Relaxed surfaces of GeTeIn2 (P-4m2)

Miller indices refer to the conventional cell with roughly a = 4.5 Å, c = 6.5 Å. A slab's termination, or an adsorbate's site, needn't be the most stable one. Unless it was free, the lattice is the bulk crystal's, which may come from another functional.

A (001) slab (6 Ge, 12 In and 6 Te atoms), relaxed in r2SCAN+rVV10:
24
Lattice="6.3801 0 0 0 6.3801 0 0 0 33.3141" pbc="T T F"
Te 3.19 0 7.02
In 4.507 1.317 9.049
In 1.873 5.063 9.049
Ge 0 0 10.309
Ge 3.19 3.19 10.309
In 1.564 1.626 11.642
In 4.816 4.754 11.642
Te 3.19 0 13.475
Te 0 3.19 13.51
In 4.765 1.575 15.336
In 1.615 4.805 15.336
Ge 0 0 16.657
Ge 3.19 3.19 16.657
In 1.575 1.615 17.978
In 4.805 4.765 17.978
Te 3.19 0 19.805
Te 0 3.19 19.839
In 4.754 1.564 21.672
In 1.626 4.816 21.672
Ge 0 0 23.006
Ge 3.19 3.19 23.006
In 1.317 1.873 24.265
In 5.063 4.507 24.265
Te 0 3.19 26.294

A (112) slab (7 Ge, 14 In and 7 Te atoms), relaxed in r2SCAN+rVV10:
28
Lattice="6.3801 0 0 0 8.9837 0 0 0 28.1881" pbc="T T F"
Ge 3.43 6.589 6.866
Te 3.197 2.252 7.258
In 2.146 8.66 7.812
In 1.807 4.77 7.91
In 4.656 6.495 9.266
Ge 6.27 4.466 9.636
Te 6.273 8.928 9.598
In 4.672 2.399 9.725
In 1.509 4.258 11.693
Ge 3.107 2.181 11.826
Te 3.121 6.688 11.814
In 1.501 0.121 12.049
In 4.675 1.976 13.911
Te 6.271 4.414 14.094
Ge 6.278 8.905 14.094
In 4.675 6.851 14.277
In 1.501 8.706 16.139
Te 3.121 2.139 16.374
Ge 3.107 6.646 16.362
In 1.509 4.569 16.495
In 4.672 6.429 18.463
Ge 6.27 4.361 18.552
Te 6.273 8.882 18.59
In 4.656 2.332 18.923
In 1.807 4.057 20.278
In 2.146 0.168 20.376
Te 3.197 6.575 20.93
Ge 3.43 2.238 21.322

A (214) slab (9 Ge, 18 In and 9 Te atoms), relaxed in r2SCAN+rVV10 with the first 12 atoms held:
36
Lattice="10.0878 0 0 4.0351 10.2533 0 0 0 24.9184" pbc="T T F"
Ge 8.07 4.764 10.904
In 9.079 7.165 11.11
In 10.088 3.157 11.319
Te 9.079 0.431 11.526
Ge 4.035 6.352 12.148
In 5.044 8.753 12.355
In 6.053 4.745 12.564
Te 5.044 2.019 12.77
Ge 10.088 7.94 13.393
In 7.061 0.088 13.599
In 12.105 6.333 13.808
Te 11.097 3.607 14.015
Ge 13.798 10.208 6.717
Te 4.949 5.864 7.732
Ge 5.857 1.519 7.88
In 0.901 1.824 8
In 5.225 8.628 8.131
In 11.917 10.25 8.759
In 6.689 3.792 8.903
Te 10.949 7.498 8.921
Ge 2.105 3.259 9.769
In 2.944 5.777 9.806
In 4.183 1.616 9.932
Te 7.071 9.142 10.299
Ge 6.185 9.489 14.607
In 3.049 1.681 14.97
Te 7.084 5.235 15.295
In 8.269 7.996 15.271
In 8.738 2.937 15.422
In 3.982 9.231 15.936
Ge 7.953 0.597 16.122
In 4.612 4.503 16.584
Te 2.839 6.711 16.602
In 5.542 0.644 17.254
Ge 3.554 2.342 17.538
Te 9.101 8.25 17.9

A (101) slab (8 Ge, 16 In and 8 Te atoms), relaxed in r2SCAN+rVV10 with the first 12 atoms held:
32
Lattice="7.7688 0 0 0 9.0228 0 0 0 29.0311" pbc="T T F"
Ge 7.678 0 13.445
Te 3.794 2.256 13.445
Ge 7.678 4.511 13.445
Te 3.794 6.767 13.445
In 0.983 2.256 14.211
In 0.983 6.767 14.211
In 5.295 0 14.516
In 5.295 4.511 14.516
Ge 5.059 0 17.118
Te 1.174 2.256 17.118
Ge 5.059 4.511 17.118
Te 1.174 6.767 17.118
In 4.778 0 7.707
Ge 2.385 0 9.335
Te 6.36 2.227 9.631
Te 6.36 6.795 9.631
Ge 2.5 4.511 10.39
In 3.599 2.051 10.522
In 3.599 6.972 10.522
In 0.136 0 10.806
In 7.662 4.511 10.802
In 6.137 2.249 17.907
In 6.137 6.774 17.907
In 2.668 4.511 18.175
In 2.696 0 18.294
Te 6.398 2.061 20.819
Te 6.398 6.962 20.819
Ge 1.856 0 20.875
Ge 2.572 4.511 20.865
In 7.741 4.511 20.875
In 3.502 2.048 20.989
In 3.502 6.974 20.989

A (213) slab (8 Ge, 16 In and 8 Te atoms), relaxed in r2SCAN+rVV10 with the first 13 atoms held:
32
Lattice="8.9837 0 0 2.2655 9.8301 0 0 0 25.0894" pbc="T T F"
In 4.248 3.162 10.268
In 9.11 3.077 10.631
Ge 2.187 7.778 11.543
Te 6.679 7.778 11.543
In 4.248 9.373 11.726
In 9.11 9.288 12.089
Te 4.414 4.159 13.001
Ge 8.905 4.159 13.001
In 1.983 5.754 13.183
In 6.844 5.669 13.547
Te 2.148 0.54 14.458
Ge 6.64 0.54 14.458
In 8.701 2.136 14.641
Ge 6.603 8.534 6.595
Te 2.249 8.692 7.035
In 8.663 9.623 7.771
In 2.513 0.037 7.978
Te 8.957 5.035 8.46
In 6.752 6.856 8.719
Ge 4.486 5.491 9.085
In 2.161 6.728 9.121
Ge 2.184 1.568 10.044
Te 6.673 1.562 10.037
In 4.545 2.005 15.089
In 8.604 8.065 15.706
Te 2.22 6.789 15.891
Ge 6.279 6.904 15.867
In 2.383 4.144 17.029
In 6.335 4.529 16.984
In 4.477 8.746 17.109
Te 8.805 2.986 17.397
Ge 4.491 2.722 17.665

A (113) slab (14 Ge, 28 In and 14 Te atoms), relaxed in r2SCAN+rVV10 with the first 22 atoms held:
56
Lattice="11.9065 0 0 -3.4187 12.2936 0 0 0 26.6519" pbc="T T F"
In 7.728 0.494 11.347
In 6.019 6.64 11.347
Ge 8.429 5.655 11.567
Ge 6.719 11.802 11.567
In -0.213 1.596 11.788
In -1.923 7.743 11.788
Te 2.475 0.688 12.447
Te 0.766 6.835 12.447
In 4.31 2.854 13.105
In 2.6 9.001 13.105
Ge 6.719 1.869 13.326
Ge 5.01 8.015 13.326
In 8.274 3.957 13.547
In 6.565 10.103 13.547
Te 10.963 3.049 14.205
Te 9.254 9.196 14.205
In 0.891 5.214 14.864
In -0.819 11.361 14.864
Ge 3.301 4.229 15.085
Ge 1.591 10.376 15.085
In 6.565 0.17 15.305
In 4.856 6.317 15.305
Te 7.444 11.998 7.059
Ge 3.399 0.571 7.577
Ge 1.7 6.772 7.59
In 0.92 1.362 8.097
In -0.307 8.17 8.463
Te 7.606 1.926 8.809
Te 5.956 8.102 8.826
In 4.79 2.321 8.911
In 3.187 8.49 8.897
In 7.468 10.524 9.395
Ge -0.042 3.231 9.699
In 9.349 3.911 9.87
In 1.412 5.41 9.935
Ge -1.981 9.522 9.856
In -0.289 11.57 9.91
Te 4.118 4.497 10.697
Te 2.44 10.625 10.671
Te 7.592 5.467 15.935
Te 5.859 11.575 16
In 11.117 1.475 16.723
In 9.447 7.672 16.736
In 3.383 2.259 16.779
Ge 0.039 6.776 16.798
Ge 1.587 0.372 16.951
In 1.648 8.887 17.252
In 8.041 3.247 17.696
Te 4.187 7.612 17.815
In 6.416 9.363 17.796
Te 5.899 1.433 17.868
In -0.71 4.75 18.179
In -1.663 10.574 18.552
Ge 10.17 2.532 19.05
Ge 8.547 8.602 19.084
Te 0.9 10.236 19.552

A (114) slab (8 Ge, 16 In and 8 Te atoms), relaxed in r2SCAN+rVV10:
32
Lattice="6.3801 0 0 0 14.2416 0 0 0 25.2029" pbc="T T F"
Ge 0.268 2.904 7.231
Te 3.242 9.811 7.474
In 4.819 1.194 7.878
In 5.314 4.57 8.779
In 1.825 11.738 8.771
Te 0.054 7.132 8.876
Ge 2.995 14.107 9.098
In 1.459 1.983 9.501
In 4.62 9.201 9.839
Ge 6.237 11.238 10.413
Te 3.056 4.246 10.508
In 4.761 13.337 10.946
In 1.425 6.63 11.367
Te 6.302 1.363 11.909
Ge 3.169 8.506 11.922
In 1.49 10.466 12.316
In 4.68 3.627 12.887
Ge 6.359 5.588 13.281
Te 3.112 12.73 13.294
In 4.615 7.463 13.836
In 1.571 0.756 14.257
Te 6.246 9.848 14.695
Ge 3.047 2.856 14.79
In 1.43 4.893 15.364
In 4.649 12.11 15.702
Ge 6.185 14.228 16.105
Te 3.244 6.962 16.327
In 5.015 2.356 16.432
In 2.124 9.523 16.424
In 1.629 12.9 17.325
Te 0.052 4.283 17.729
Ge 3.458 11.189 17.972

A (113) slab (14 Ge, 28 In and 14 Te atoms), relaxed in r2SCAN+rVV10:
56
Lattice="6.3801 0 0 0 22.9424 0 0 0 26.6519" pbc="T T F"
Te 6.186 21.862 7.132
Ge 0.232 3.42 7.478
Ge 3.452 15.009 7.627
In 5.119 1.295 8.111
In 1.643 13.402 8.488
Te 3.257 19.396 8.726
In 5.326 5.204 8.845
Te 0.081 7.875 8.8
In 2.098 16.871 8.947
In 1.467 21.637 9.345
Ge 3.096 0.759 9.703
In 1.513 2.837 9.767
In 4.928 9.991 9.875
Ge 6.212 12.279 9.925
In 4.595 14.379 10.02
Te 3.093 5.197 10.687
Te 6.21 16.73 10.689
In 1.494 7.555 11.317
In 4.604 19.213 11.277
Ge 6.358 21.147 11.481
Ge 3.039 9.651 11.613
In 4.688 0.208 11.702
In 1.501 11.757 11.934
Te 6.317 2.587 12.333
Te 3.094 14.085 12.498
In 4.721 4.888 13.09
In 1.437 16.449 13.148
Ge 6.294 6.974 13.326
Ge 3.13 18.446 13.326
In 1.437 20.442 13.504
In 4.721 9.06 13.562
Te 3.094 22.806 14.154
Te 6.317 11.362 14.318
In 1.501 2.192 14.718
In 4.688 13.74 14.95
Ge 3.039 4.298 15.039
Ge 6.358 15.744 15.171
In 1.494 6.394 15.335
In 4.604 17.678 15.375
Te 3.093 8.752 15.965
Te 6.21 20.161 15.963
In 4.595 22.513 16.631
Ge 6.212 1.67 16.727
In 4.928 3.957 16.776
In 1.513 11.112 16.885
Ge 3.096 13.189 16.949
In 1.467 15.254 17.307
In 2.098 20.02 17.705
In 5.326 8.745 17.807
Te 0.081 6.073 17.852
Te 3.257 17.496 17.925
In 1.643 0.547 18.164
In 5.119 12.654 18.541
Ge 3.452 21.882 19.025
Ge 0.232 10.529 19.174
Te 6.186 15.029 19.52
